Relaxed point defects in MgBe2Te3 (Cmc21)

Each is one defect in a periodic cell, named by the atoms that it adds and removes. Nearby atoms may have rearranged, and its site needn't be the most stable one. Unless it was free, the lattice is the bulk crystal's, which may come from another functional.

One Be vacancy (Be15Mg8Te24, charge -2), relaxed in r2SCAN+rVV10:
47
Lattice="0 7.2323 -6.7974 0 7.2323 6.7974 12.5293 0 0" pbc="T T T"
Te 2.301 6.136 -4.311
Te 10.253 6.113 -4.318
Te 8.559 9.733 -4.33
Te 3.977 9.778 -4.344
Te 6.268 5.775 -4.063
Te 12.522 9.408 -4.073
Be 4.132 4.722 -3.352
Be 8.405 4.779 -3.384
Be 2.163 8.441 -3.355
Be 10.4 8.387 -3.389
Mg 6.234 8.48 -3.417
Mg 0.025 4.848 -3.305
Te 3.879 4.679 -0.963
Te 2.345 8.333 -0.959
Te 2.288 1.115 -0.889
Te 10.241 1.099 -0.929
Te 8.469 4.727 -0.92
Te 10.234 8.326 -0.924
Te 8.579 11.937 -0.927
Te 3.983 11.993 -0.898
Te 6.282 1.417 -0.672
Te 6.262 8.685 -0.655
Te 0 12.285 -0.669
Te 12.481 5.12 -0.609
Mg 12.521 2.472 -0.051
Mg 6.097 5.944 -0.056
Mg 0.094 9.551 -0.063
Be 4.147 2.496 -0.034
Be 8.401 2.453 -0.011
Be 10.348 6.014 -0.032
Be 4.069 9.711 -0.037
Be 8.414 9.669 -0.001
Mg 6.286 13.208 -0.021
Be 2.132 13.32 0.036
Be 10.41 13.299 0.009
Te 3.942 9.732 2.448
Te 2.357 6.149 2.451
Te 10.236 6.111 2.469
Te 8.566 9.741 2.474
Te 6.275 5.772 2.734
Te 0.012 9.388 2.733
Mg 0.103 4.907 3.328
Be 4.082 4.819 3.444
Be 8.415 4.777 3.401
Be 2.154 8.316 3.448
Be 10.403 8.376 3.395
Mg 6.237 8.475 3.353

One interstitial Be atom (Be17Mg8Te24, charge +1, atomic moments summing to 0.4 μB), loosely relaxed in r2SCAN+rVV10:
49
Lattice="0 7.2323 -6.7974 0 7.2323 6.7974 12.5293 0 0" pbc="T T T"
Te 2.273 6.09 -4.341
Te 10.18 6.147 -4.348
Te 3.99 9.673 -4.31
Te 8.611 9.786 -4.336
Te 6.223 5.763 -4.045
Te 12.525 9.339 -4.021
Be 4.084 4.735 -3.473
Mg 12.467 4.838 -3.483
Be 8.391 4.776 -3.393
Be 2.112 8.322 -3.372
Mg 6.411 8.445 -3.407
Be 10.37 8.374 -3.372
Te 2.334 1.068 -0.965
Te 10.325 1.169 -0.911
Te 4.019 4.724 -0.92
Te 8.564 4.735 -0.938
Te 2.316 8.316 -0.93
Te 10.208 8.375 -0.923
Te 3.954 11.935 -0.927
Te 8.558 11.999 -0.928
Te 12.468 5.138 -0.728
Te 6.281 8.734 -0.666
Te 12.509 12.32 -0.657
Te 6.334 1.451 -0.646
Mg 0.003 9.609 -0.065
Be 4.18 2.372 -0.048
Mg 0.142 2.482 0.037
Be 8.478 2.484 0.004
Mg 6.328 6.046 -0.007
Be 2.064 6.068 -0.04
Be 10.341 6.129 0.002
Be 4.127 9.681 -0.014
Be 8.423 9.749 0.019
Mg 6.253 13.215 -0.018
Be 2.127 13.276 -0.012
Be 10.376 13.366 -0.004
Be 2.662 3.994 1.108
Te 2.235 6.067 2.474
Te 10.198 6.166 2.462
Te 3.999 9.71 2.45
Te 8.586 9.761 2.475
Te 6.237 5.759 2.742
Te 0.023 9.365 2.698
Be 4.137 4.756 3.426
Be 8.406 4.795 3.419
Mg 12.421 4.806 3.391
Be 10.407 8.407 3.429
Be 2.158 8.479 3.412
Mg 6.312 8.47 3.386

Mg in place of one Te atom (Be16Mg9Te23, charge +1, atomic moments summing to 0.4 μB), relaxed in r2SCAN+rVV10:
48
Lattice="0 7.2323 -6.7974 0 7.2323 6.7974 12.5293 0 0" pbc="T T T"
Te 2.209 6.155 -4.372
Te 4.057 9.807 -4.358
Te 10.193 6.049 -4.344
Te 8.623 9.776 -4.319
Te 6.243 5.781 -4.037
Mg 12.519 8.803 -3.62
Be 8.367 4.714 -3.358
Be 4.105 4.787 -3.37
Mg 12.472 4.812 -3.359
Mg 6.348 8.493 -3.402
Be 2.732 8.212 -3.305
Be 10.07 8.185 -3.26
Te 2.261 8.38 -0.965
Te 2.24 1.167 -0.887
Te 3.954 4.745 -0.924
Te 8.567 4.718 -0.902
Te 10.149 8.336 -0.862
Te 3.966 12.008 -0.926
Te 8.556 11.97 -0.9
Te 10.332 1.153 -0.839
Te 12.525 12.281 -0.824
Te 6.283 1.474 -0.661
Te 12.515 5.151 -0.618
Te 6.222 8.729 -0.638
Be 2.1 13.332 -0.08
Be 4.136 2.46 -0.033
Be 8.437 2.453 0.016
Mg 6.271 6.01 -0.02
Be 2.151 6.105 0.024
Mg 12.443 9.662 0.015
Be 4.097 9.768 0.017
Mg 6.273 13.253 -0.004
Be 10.408 13.307 -0.031
Be 10.341 6.095 0.08
Be 8.353 9.728 0.073
Mg 0.047 2.532 0.25
Te 10.253 6.125 2.53
Te 2.329 6.162 2.473
Te 8.549 9.707 2.519
Te 3.92 9.78 2.476
Te 6.294 5.775 2.742
Te 12.52 9.383 2.744
Mg 0.052 4.687 3.093
Be 4.155 4.831 3.426
Be 2.118 8.418 3.441
Mg 6.228 8.472 3.375
Be 8.424 4.787 3.453
Be 10.405 8.39 3.476

Be in place of one Te atom (Be17Mg8Te23, charge +1, atomic moments summing to 0.4 μB), relaxed in r2SCAN+rVV10:
48
Lattice="0 7.2323 -6.7974 0 7.2323 6.7974 12.5293 0 0" pbc="T T T"
Te 2.212 6.084 -4.313
Te 10.253 6.143 -4.334
Te 3.827 9.744 -4.332
Te 8.519 9.727 -4.333
Te 6.191 5.706 -4.081
Te 0.012 9.562 -3.998
Be 4.016 4.733 -3.4
Be 8.401 4.783 -3.395
Be 2.043 8.356 -3.4
Be 10.418 8.429 -3.389
Mg 6.177 8.468 -3.442
Mg 12.491 4.808 -3.339
Te 3.904 4.651 -0.969
Te 2.264 1.043 -0.896
Te 10.217 1.116 -0.921
Te 8.559 4.737 -0.915
Te 2.268 8.297 -0.943
Te 10.226 8.327 -0.925
Te 8.573 11.951 -0.927
Te 3.905 11.908 -0.833
Te 0.001 12.334 -0.816
Te 6.249 8.697 -0.687
Te 6.248 1.457 -0.614
Te 0.034 5.065 -0.561
Mg 6.196 5.972 -0.159
Mg 12.524 9.652 -0.085
Mg 6.234 13.207 -0.062
Mg 12.513 2.346 0.046
Be 4.078 2.431 0.002
Be 8.41 2.479 -0.003
Be 10.4 6.074 0.018
Be 4.075 9.609 -0.012
Be 8.403 9.669 0.005
Be 10.42 13.321 -0.009
Be 2.193 6.087 0.059
Be 2.054 13.263 0.055
Be 3.147 6.525 2.192
Te 3.82 9.561 2.445
Te 10.405 6.118 2.484
Te 8.54 9.729 2.471
Te 5.63 5.953 2.576
Te 12.505 9.334 2.709
Mg 0.666 5.266 3.147
Be 10.361 8.384 3.423
Mg 6.217 8.543 3.428
Be 8.973 4.557 3.531
Be 2.003 8.278 3.499
Be 3.926 4.64 3.589

Be in place of one Te atom (Be17Mg8Te23, charge -1, atomic moments summing to 0.5 μB), relaxed in r2SCAN+rVV10:
48
Lattice="0 7.2323 -6.7974 0 7.2323 6.7974 12.5293 0 0" pbc="T T T"
Te 10.276 6.075 -4.387
Te 8.57 9.696 -4.368
Te 3.881 9.787 -4.313
Te 2.275 6.029 -4.244
Te 6.272 5.766 -4.1
Te 0.023 9.351 -4.069
Mg 12.526 4.662 -3.49
Mg 6.167 8.518 -3.505
Be 8.422 4.754 -3.436
Be 2.189 8.329 -3.421
Be 10.4 8.355 -3.439
Be 4.155 4.727 -3.34
Te 8.527 4.705 -0.964
Te 10.234 8.296 -0.969
Te 8.581 11.922 -0.983
Te 3.898 12.006 -0.958
Te 3.932 4.683 -0.871
Te 2.312 8.228 -0.94
Te 2.308 1.084 -0.822
Te 0.036 12.273 -0.795
Te 6.282 1.435 -0.714
Te 12.495 4.992 -0.744
Te 6.241 8.701 -0.711
Mg 0.049 9.556 -0.109
Mg 6.259 13.203 -0.091
Be 10.412 13.264 -0.063
Mg 12.46 2.335 -0.017
Be 8.411 2.434 -0.033
Mg 6.233 5.991 0.043
Be 10.38 6.019 -0.039
Be 4.058 9.65 -0.019
Be 8.414 9.668 -0.04
Be 4.191 2.432 0.1
Be 2.043 5.97 0.21
Be 2.116 13.223 0.157
Be 2.306 6.422 2.298
Te 10.372 6.02 2.425
Te 8.67 9.721 2.419
Te 4.058 9.702 2.48
Te 6.298 5.733 2.75
Te 0.173 9.161 2.672
Mg 0.406 4.887 2.976
Be 8.452 4.775 3.318
Be 10.48 8.29 3.324
Mg 6.387 8.387 3.295
Be 2.368 8.251 3.498
Be 2.479 6.226 4.422
Te 10.226 8.293 5.795
